Relaxed structures: P63/mmc WS2(0001) on P-1 Ca2V2O7(001)

10 cells of WS2(0001) on 2 of Ca2V2O7(001), with [1-210] along [100]; the film is strained by +5.0% and +0.1% in the plane and −0.6% along its normal. The learned potential PET-MAD placed the film on the substrate, for up to three pairs of terminations. DFT then relaxed up to 6 Å on each side of the interface, with the rest of the substrate held and the rest of the film rigid, and the same atoms of each slab alone.

The interface (24 Ca, 84 O, 80 S, 24 V and 40 W atoms), relaxed in r2SCAN+rVV10:
252
Lattice="6.6486 0 0 1.6758 13.7286 0 0 0 56" pbc="T T F"
O 3.569 1.613 7.152
O 4.407 8.477 7.152
O 0.519 1.818 7.68
O 1.357 8.683 7.68
O 5.007 3.964 7.762
O 5.845 10.828 7.762
O 6.789 6.246 7.93
O 7.627 13.11 7.93
Ca 4.532 6.264 7.991
Ca 5.37 13.128 7.991
V 4.084 2.631 8.347
Ca 0.667 4.024 8.332
V 4.922 9.496 8.347
Ca 1.504 10.888 8.332
V 6.723 0.667 8.735
V 7.561 7.531 8.735
O 2.492 6.526 8.965
O 3.33 13.39 8.965
O 2.723 3.261 9.188
O 3.561 10.125 9.188
O 5.067 1.524 9.363
O 5.905 8.388 9.363
O 4.552 5.775 10.255
O 5.39 12.639 10.255
O 6.795 4.028 10.536
O 7.633 10.892 10.536
O 0.489 0.94 10.595
O 1.327 7.804 10.595
V 2.813 6.795 10.791
V 3.651 13.659 10.791
V 5.509 4.818 11.322
V 6.347 11.682 11.322
O 2.939 1.102 11.502
Ca 2.18 3.286 11.484
O 3.777 7.967 11.502
Ca 3.018 10.15 11.484
Ca 5.206 1.323 11.86
O 2.341 5.623 11.862
Ca 6.044 8.187 11.86
O 3.179 12.488 11.862
O 4.545 3.616 12.098
O 5.383 10.48 12.098
O 6.145 5.851 12.489
O 6.983 12.716 12.489
O 0.357 1.449 13.459
O 1.195 8.313 13.459
O 1.939 3.68 13.858
O 2.777 10.544 13.858
O 4.129 1.684 14.045
Ca 1.303 5.969 14.043
O 4.967 8.548 14.045
Ca 2.141 12.833 14.043
Ca 4.337 4.003 14.458
O 3.559 6.172 14.457
Ca 5.175 10.867 14.458
O 4.397 13.037 14.457
V 0.982 2.476 14.654
V 1.82 9.341 14.654
V 3.64 0.539 15.143
V 4.478 7.403 15.143
O 6.014 6.369 15.293
O 6.852 13.233 15.293
O 6.347 3.243 15.471
O 7.185 10.107 15.471
O 1.978 1.535 15.727
O 2.816 8.399 15.727
O 1.446 5.657 16.5
O 2.284 12.521 16.5
O 3.726 3.948 16.757
O 4.564 10.812 16.757
O 4.059 0.823 16.934
O 4.897 7.687 16.934
V 6.433 6.652 17.085
V 7.271 13.517 17.085
V 2.442 4.715 17.574
V 3.28 11.579 17.574
O 6.514 1.019 17.77
Ca 5.736 3.188 17.77
O 7.352 7.883 17.77
Ca 6.574 10.052 17.77
Ca 2.121 1.222 18.184
O 5.944 5.507 18.183
Ca 2.959 8.086 18.184
O 6.782 12.372 18.183
O 1.485 3.511 18.37
O 2.323 10.375 18.37
O 3.067 5.742 18.769
O 3.905 12.607 18.769
O 3.928 1.34 19.739
O 4.766 8.204 19.739
O 5.53 3.573 20.12
O 6.352 10.438 20.131
Ca 4.876 5.867 20.342
Ca 5.688 12.732 20.343
O 1.076 1.571 20.363
O 1.913 8.448 20.355
Ca 1.269 3.925 20.716
O 7.139 6.101 20.734
Ca 2.096 10.802 20.733
O 7.944 12.963 20.711
V 4.566 2.374 20.906
V 5.399 9.231 20.916
V 0.58 0.407 21.43
V 1.446 7.288 21.438
O 2.931 6.254 21.609
O 3.723 13.082 21.609
O 3.282 3.158 21.699
O 4.105 9.997 21.711
O 5.516 1.419 21.987
O 6.37 8.284 21.994
O 4.999 5.593 22.764
O 5.792 12.472 22.758
O 0.712 3.872 22.97
O 1.509 10.776 23.01
O 0.936 0.67 23.25
O 1.844 7.596 23.253
V 3.391 6.51 23.437
V 4.173 13.363 23.443
V 6.019 4.559 23.792
V 6.782 11.433 23.806
Ca 2.751 3.142 23.917
Ca 3.537 9.962 23.921
O 3.318 0.909 24.22
O 4.225 7.756 24.235
Ca 5.574 0.995 24.278
Ca 6.47 7.88 24.289
O 5.851 10.134 24.438
O 5.082 3.275 24.456
O 2.927 5.365 24.498
O 3.719 12.215 24.507
O 6.599 5.619 24.927
O 7.268 12.495 24.983
S 1.82 0.655 27.301
S 5.155 0.666 27.318
S 3.474 3.405 27.315
S 6.815 3.407 27.313
S 1.822 6.149 27.324
S 5.13 6.142 27.329
S 3.493 8.901 27.322
S 6.828 8.878 27.323
S 1.866 11.618 27.326
S 5.171 11.631 27.312
W 5.148 2.509 28.849
W 6.832 10.741 28.848
W 1.845 13.474 28.842
W 5.162 13.478 28.837
W 1.82 2.497 28.854
W 3.477 5.248 28.861
W 6.806 5.25 28.854
W 1.833 7.985 28.865
W 5.151 7.984 28.858
W 3.511 10.742 28.87
S 1.826 0.646 30.38
S 5.15 0.653 30.373
S 3.483 3.396 30.389
S 6.807 3.4 30.388
S 1.819 6.143 30.402
S 5.145 6.144 30.398
S 3.5 8.89 30.397
S 6.817 8.893 30.387
S 1.841 11.641 30.396
S 5.178 11.648 30.392
S 1.824 2.548 33.5
S 5.148 2.548 33.5
S 3.489 5.293 33.5
S 6.813 5.293 33.5
S 1.829 8.039 33.5
S 5.154 8.039 33.5
S 3.494 10.785 33.5
S 6.818 10.785 33.5
S 1.835 13.531 33.5
S 5.159 13.531 33.5
W 1.821 0.705 35.04
W 5.146 0.705 35.04
W 3.486 3.45 35.04
W 6.811 3.45 35.04
W 1.827 6.196 35.04
W 5.151 6.196 35.04
W 3.492 8.942 35.04
W 6.816 8.942 35.04
W 1.832 11.687 35.04
W 5.157 11.687 35.04
S 1.825 2.547 36.58
S 5.15 2.547 36.58
S 3.49 5.292 36.58
S 6.815 5.292 36.58
S 1.831 8.038 36.58
S 5.155 8.038 36.58
S 3.496 10.784 36.58
S 6.82 10.784 36.58
S 1.836 13.53 36.58
S 5.16 13.53 36.58
S 1.821 0.705 39.674
S 5.146 0.705 39.674
S 3.486 3.45 39.674
S 6.81 3.45 39.674
S 1.827 6.196 39.674
S 5.151 6.196 39.674
S 3.492 8.942 39.674
S 6.816 8.942 39.674
S 1.832 11.688 39.674
S 5.157 11.688 39.674
W 1.823 2.548 41.213
W 5.147 2.548 41.213
W 3.488 5.293 41.213
W 6.812 5.293 41.213
W 1.828 8.039 41.213
W 5.153 8.039 41.213
W 3.493 10.785 41.213
W 6.818 10.785 41.213
W 1.834 13.53 41.213
W 5.158 13.53 41.213
S 1.821 0.706 42.752
S 5.145 0.706 42.752
S 3.486 3.452 42.752
S 6.81 3.452 42.752
S 1.826 6.197 42.752
S 5.151 6.197 42.752
S 3.491 8.943 42.752
S 6.816 8.943 42.752
S 1.832 11.689 42.752
S 5.156 11.689 42.752
S 1.82 2.547 45.821
S 5.144 2.547 45.821
S 3.485 5.293 45.821
S 6.809 5.293 45.821
S 1.825 8.039 45.821
S 5.149 8.039 45.821
S 3.49 10.784 45.821
S 6.814 10.784 45.821
S 1.831 13.53 45.821
S 5.155 13.53 45.821
W 1.818 0.705 47.361
W 5.142 0.705 47.361
W 3.483 3.45 47.361
W 6.807 3.45 47.361
W 1.823 6.196 47.361
W 5.148 6.196 47.361
W 3.488 8.942 47.361
W 6.813 8.942 47.361
W 1.829 11.687 47.361
W 5.153 11.687 47.361
S 1.82 2.546 48.903
S 5.144 2.546 48.903
S 3.485 5.292 48.903
S 6.809 5.292 48.903
S 1.826 8.038 48.903
S 5.15 8.038 48.903
S 3.49 10.784 48.903
S 6.815 10.784 48.903
S 1.831 13.529 48.903
S 5.155 13.529 48.903

The strained slab of P63/mmc WS2(0001) alone (80 S and 40 W atoms), relaxed in r2SCAN+rVV10:
120
Lattice="6.6486 0 0 1.6758 13.7286 0 0 0 34.56" pbc="T T F"
S 1.839 0.65 6.494
S 5.163 0.65 6.494
S 3.504 3.396 6.494
S 6.828 3.396 6.494
S 1.844 6.141 6.494
S 5.169 6.141 6.494
S 3.509 8.887 6.494
S 6.833 8.887 6.494
S 1.85 11.633 6.494
S 5.174 11.633 6.493
W 1.841 2.495 8.03
W 5.165 2.495 8.03
W 3.506 5.241 8.03
W 6.83 5.241 8.03
W 1.846 7.987 8.03
W 5.171 7.987 8.03
W 3.511 10.732 8.03
W 6.835 10.732 8.03
W 1.852 13.478 8.03
W 5.176 13.478 8.03
S 1.839 0.65 9.567
S 5.163 0.65 9.567
S 3.504 3.396 9.567
S 6.828 3.396 9.567
S 1.844 6.141 9.567
S 5.168 6.141 9.567
S 3.509 8.887 9.567
S 6.833 8.887 9.567
S 1.85 11.633 9.567
S 5.174 11.633 9.567
S 1.838 2.496 12.652
S 5.162 2.496 12.652
S 3.503 5.241 12.652
S 6.827 5.241 12.652
S 1.844 7.987 12.652
S 5.168 7.987 12.652
S 3.509 10.733 12.652
S 6.833 10.733 12.652
S 1.849 13.479 12.652
S 5.173 13.479 12.652
W 1.836 0.652 14.192
W 5.16 0.652 14.192
W 3.501 3.398 14.192
W 6.825 3.398 14.192
W 1.841 6.144 14.192
W 5.165 6.144 14.192
W 3.506 8.89 14.192
W 6.83 8.89 14.192
W 1.847 11.635 14.192
W 5.171 11.635 14.192
S 1.84 2.494 15.732
S 5.164 2.494 15.732
S 3.505 5.24 15.732
S 6.829 5.24 15.732
S 1.845 7.986 15.732
S 5.17 7.986 15.732
S 3.51 10.732 15.732
S 6.834 10.732 15.732
S 1.851 13.477 15.732
S 5.175 13.477 15.732
S 1.836 0.652 18.826
S 5.16 0.652 18.826
S 3.501 3.398 18.826
S 6.825 3.398 18.826
S 1.841 6.144 18.826
S 5.165 6.144 18.826
S 3.506 8.89 18.826
S 6.83 8.89 18.826
S 1.847 11.635 18.826
S 5.171 11.635 18.826
W 1.837 2.496 20.365
W 5.162 2.496 20.365
W 3.502 5.241 20.365
W 6.827 5.241 20.365
W 1.843 7.987 20.365
W 5.167 7.987 20.365
W 3.508 10.733 20.365
W 6.832 10.733 20.365
W 1.848 13.478 20.365
W 5.173 13.478 20.365
S 1.835 0.654 21.904
S 5.16 0.654 21.904
S 3.5 3.4 21.904
S 6.824 3.4 21.904
S 1.841 6.145 21.904
S 5.165 6.145 21.904
S 3.506 8.891 21.904
S 6.83 8.891 21.904
S 1.846 11.637 21.904
S 5.171 11.637 21.904
S 1.834 2.495 24.973
S 5.158 2.495 24.973
S 3.499 5.241 24.973
S 6.823 5.241 24.973
S 1.839 7.987 24.973
S 5.164 7.987 24.973
S 3.504 10.732 24.973
S 6.829 10.732 24.973
S 1.845 13.478 24.973
S 5.169 13.478 24.973
W 1.832 0.652 26.513
W 5.157 0.652 26.513
W 3.497 3.398 26.513
W 6.822 3.398 26.513
W 1.838 6.144 26.513
W 5.162 6.144 26.513
W 3.503 8.889 26.513
W 6.827 8.889 26.513
W 1.843 11.635 26.513
W 5.168 11.635 26.513
S 1.834 2.494 28.055
S 5.159 2.494 28.055
S 3.499 5.24 28.055
S 6.824 5.24 28.055
S 1.84 7.986 28.055
S 5.164 7.986 28.055
S 3.505 10.731 28.055
S 6.829 10.731 28.055
S 1.845 13.477 28.055
S 5.17 13.477 28.055

The interface (24 Ca, 84 O, 80 S, 24 V and 40 W atoms), relaxed in r2SCAN+rVV10:
252
Lattice="6.6486 0 0 1.6758 13.7286 0 0 0 57.6" pbc="T T F"
O 1.337 0.09 7.191
O 2.175 6.955 7.191
O 4.579 5.498 7.873
O 5.417 12.363 7.873
V 3.209 6.657 8.377
V 4.047 13.521 8.377
O 6.662 3.547 8.632
O 7.5 10.411 8.632
O 3.062 1.297 8.94
O 3.9 8.162 8.94
V 5.536 4.713 9.109
V 6.374 11.577 9.109
Ca 2.183 3.4 9.37
Ca 3.021 10.264 9.37
O 2.379 5.762 9.577
O 3.217 12.626 9.577
Ca 5.218 1.491 9.685
Ca 6.056 8.355 9.685
O 4.451 3.724 10.011
O 5.289 10.588 10.011
O 6.191 5.923 10.101
O 7.029 12.787 10.101
O 0.417 1.528 11.159
O 1.255 8.392 11.159
O 1.947 3.742 11.683
Ca 1.336 6.041 11.675
O 2.784 10.606 11.683
Ca 2.174 12.906 11.675
O 4.137 1.696 11.782
O 4.975 8.561 11.782
O 3.569 6.208 12.215
O 4.407 13.072 12.215
Ca 4.319 4.03 12.29
Ca 5.157 10.894 12.29
V 0.998 2.507 12.42
V 1.836 9.371 12.42
V 3.663 0.553 12.883
V 4.501 7.418 12.883
O 6.032 6.394 13.027
O 6.87 13.258 13.027
O 6.347 3.243 13.222
O 7.185 10.107 13.222
O 1.978 1.535 13.478
O 2.816 8.399 13.478
O 1.446 5.657 14.252
O 2.284 12.521 14.252
O 3.726 3.948 14.508
O 4.564 10.812 14.508
O 4.059 0.823 14.685
O 4.897 7.687 14.685
V 6.433 6.652 14.836
V 7.271 13.517 14.836
V 2.442 4.715 15.325
V 3.28 11.579 15.325
O 6.514 1.019 15.522
Ca 5.736 3.188 15.521
O 7.352 7.883 15.522
Ca 6.574 10.052 15.521
Ca 2.121 1.222 15.936
O 5.944 5.507 15.934
Ca 2.959 8.086 15.936
O 6.782 12.372 15.934
O 1.485 3.511 16.121
O 2.323 10.375 16.121
O 3.067 5.742 16.52
O 3.905 12.607 16.52
O 3.928 1.34 17.49
O 4.766 8.204 17.49
O 5.51 3.571 17.889
O 6.347 10.436 17.889
O 1.051 1.575 18.076
Ca 4.874 5.86 18.075
O 1.889 8.439 18.076
Ca 5.712 12.725 18.075
Ca 1.259 3.894 18.49
O 7.129 6.063 18.489
Ca 2.097 10.759 18.49
O 7.967 12.928 18.489
V 4.552 2.367 18.686
V 5.39 9.232 18.686
V 0.561 0.43 19.174
V 1.399 7.294 19.174
O 2.935 6.26 19.325
O 3.773 13.124 19.325
O 3.269 3.134 19.502
O 4.106 9.998 19.502
O 5.548 1.426 19.759
O 6.386 8.29 19.759
O 5.016 5.548 20.532
O 5.854 12.412 20.532
O 0.657 3.885 20.783
O 1.491 10.745 20.783
O 0.96 0.705 20.973
O 1.792 7.561 20.976
V 3.331 6.544 21.119
V 4.171 13.409 21.117
V 6.002 4.6 21.6
V 6.84 11.464 21.602
O 3.426 0.91 21.747
Ca 2.671 3.078 21.746
O 4.261 7.776 21.745
Ca 3.509 9.946 21.746
O 2.863 5.415 22.238
O 3.695 12.28 22.233
Ca 5.669 1.068 22.263
O 5.051 3.365 22.335
Ca 6.502 7.93 22.272
O 5.89 10.23 22.344
O 6.578 5.583 22.866
O 7.423 12.453 22.858
O 0.825 1.169 23.897
O 1.656 8.028 23.902
O 2.482 3.413 24.038
O 3.308 10.28 24.036
O 4.544 1.365 24.258
O 5.368 8.216 24.268
Ca 1.736 5.656 24.358
Ca 2.574 12.528 24.354
Ca 4.791 3.683 24.657
Ca 5.615 10.535 24.667
V 1.476 2.338 24.942
V 2.304 9.204 24.942
O 4.777 12.665 24.94
O 3.929 5.796 24.971
V 3.878 0.391 25.474
O 6.931 3.386 25.495
V 4.705 7.255 25.497
O 7.758 10.248 25.499
O 2.537 1.538 26.119
O 3.367 8.417 26.122
O 5.958 6.839 26.432
O 6.808 13.698 26.407
S 0.749 1.351 28.925
S 4.086 1.363 28.945
S 2.425 4.106 28.93
S 5.742 4.106 28.925
S 4.079 6.84 28.945
S 7.433 6.844 28.944
S 2.427 9.599 28.937
S 5.752 9.59 28.924
S 4.093 12.339 28.928
S 7.429 12.329 28.941
W 2.417 0.459 30.465
W 5.744 0.451 30.47
W 0.757 3.198 30.46
W 4.083 3.203 30.474
W 2.425 5.945 30.485
W 5.755 5.949 30.467
W 4.087 8.692 30.467
W 7.418 8.691 30.47
W 2.43 11.437 30.479
W 5.76 11.437 30.466
S 0.757 1.356 32.001
S 4.08 1.355 32.007
S 2.417 4.092 32.007
S 5.751 4.101 32.001
S 4.095 6.848 32.01
S 7.411 6.85 32.013
S 2.43 9.589 32.01
S 5.752 9.592 32
S 4.099 12.342 32.001
S 7.416 12.336 32.012
S 2.42 2.176 35.143
S 5.744 2.176 35.143
S 0.76 4.922 35.143
S 4.085 4.922 35.143
S 2.425 7.668 35.143
S 5.75 7.668 35.143
S 4.09 10.414 35.143
S 7.414 10.414 35.143
S 2.431 13.159 35.143
S 5.755 13.159 35.143
W 2.417 0.333 36.683
W 5.742 0.333 36.683
W 0.758 3.079 36.683
W 4.082 3.079 36.683
W 2.423 5.824 36.683
W 5.747 5.824 36.683
W 4.088 8.57 36.683
W 7.412 8.57 36.683
W 2.428 11.316 36.683
W 5.753 11.316 36.683
S 2.421 2.175 38.223
S 5.746 2.175 38.223
S 0.762 4.921 38.223
S 4.086 4.921 38.223
S 2.427 7.667 38.223
S 5.751 7.667 38.223
S 4.092 10.412 38.223
S 7.416 10.412 38.223
S 2.432 13.158 38.223
S 5.757 13.158 38.223
S 2.417 0.333 41.317
S 5.742 0.333 41.317
S 0.758 3.079 41.317
S 4.082 3.079 41.317
S 2.423 5.825 41.317
S 5.747 5.825 41.317
S 4.088 8.57 41.317
S 7.412 8.57 41.317
S 2.428 11.316 41.317
S 5.753 11.316 41.317
W 2.419 2.176 42.856
W 5.743 2.176 42.856
W 0.76 4.922 42.856
W 4.084 4.922 42.856
W 2.425 7.668 42.856
W 5.749 7.668 42.856
W 4.089 10.413 42.856
W 7.414 10.413 42.856
W 2.43 13.159 42.856
W 5.754 13.159 42.856
S 2.417 0.335 44.395
S 5.741 0.335 44.395
S 0.757 3.08 44.395
S 4.082 3.08 44.395
S 2.422 5.826 44.395
S 5.747 5.826 44.395
S 4.087 8.572 44.395
S 7.412 8.572 44.395
S 2.428 11.317 44.395
S 5.752 11.317 44.395
S 2.416 2.176 47.464
S 5.74 2.176 47.464
S 0.756 4.921 47.464
S 4.081 4.921 47.464
S 2.421 7.667 47.464
S 5.745 7.667 47.464
S 4.086 10.413 47.464
S 7.41 10.413 47.464
S 2.427 13.159 47.464
S 5.751 13.159 47.464
W 2.414 0.333 49.004
W 5.738 0.333 49.004
W 0.754 3.079 49.004
W 4.079 3.079 49.004
W 2.419 5.824 49.004
W 5.744 5.824 49.004
W 4.084 8.57 49.004
W 7.409 8.57 49.004
W 2.425 11.316 49.004
W 5.749 11.316 49.004
S 2.416 2.175 50.546
S 5.74 2.175 50.546
S 0.757 4.92 50.546
S 4.081 4.92 50.546
S 2.421 7.666 50.546
S 5.746 7.666 50.546
S 4.086 10.412 50.546
S 7.411 10.412 50.546
S 2.427 13.158 50.546
S 5.751 13.158 50.546
